Relaxed structures: Fm-3m CaS(100) on I-4 ZnIn2Se4(100)

4 cells of CaS(100) on 1 of ZnIn2Se4(100), with [001] along [010]; the film is strained by +1.6% and +0.4% in the plane and −0.1% along its normal. The learned potential PET-MAD placed the film on the substrate, for up to three pairs of terminations. DFT then relaxed up to 6 Å on each side of the interface, with the rest of the substrate held and the rest of the film rigid, and the same atoms of each slab alone.

The strained slab of Fm-3m CaS(100) alone (28 Ca and 28 S atoms), relaxed in r2SCAN+rVV10:
56
Lattice="5.7044 0 0 0 11.5475 0 0 0 30.24" pbc="T T F"
S 5.671 0.022 6.602
S 2.819 2.909 6.602
S 5.671 5.797 6.602
S 2.819 8.683 6.601
Ca 2.819 0.021 6.685
Ca 5.672 2.906 6.686
Ca 2.819 5.795 6.686
Ca 5.672 8.68 6.686
Ca 5.67 0.023 9.433
Ca 2.818 2.908 9.433
Ca 5.67 5.795 9.432
Ca 2.818 8.682 9.433
S 2.817 0.024 9.464
S 5.67 2.91 9.464
S 2.818 5.797 9.465
S 5.669 8.684 9.466
Ca 2.817 0.023 12.281
S 5.669 0.023 12.281
S 2.817 2.91 12.281
Ca 5.669 2.91 12.281
Ca 2.817 5.797 12.281
S 5.669 5.797 12.281
S 2.817 8.683 12.281
Ca 5.669 8.683 12.281
S 2.817 0.023 15.121
Ca 5.669 0.023 15.121
Ca 2.817 2.91 15.121
S 5.669 2.91 15.121
S 2.817 5.797 15.121
Ca 5.669 5.797 15.121
Ca 2.817 8.683 15.121
S 5.669 8.683 15.121
Ca 2.817 0.023 17.96
S 5.669 0.023 17.96
S 2.817 2.91 17.96
Ca 5.669 2.91 17.96
Ca 2.817 5.797 17.96
S 5.669 5.797 17.96
S 2.817 8.683 17.96
Ca 5.669 8.683 17.96
S 2.818 0.024 20.774
Ca 5.672 0.024 20.809
Ca 2.82 2.911 20.809
S 5.67 2.91 20.774
S 2.818 5.797 20.774
Ca 5.672 5.798 20.809
Ca 2.82 8.684 20.809
S 5.67 8.684 20.774
Ca 2.821 0.022 23.556
S 5.673 0.024 23.639
S 2.82 2.91 23.639
Ca 5.673 2.909 23.556
Ca 2.821 5.796 23.556
S 5.673 5.797 23.639
S 2.82 8.684 23.639
Ca 5.673 8.682 23.556
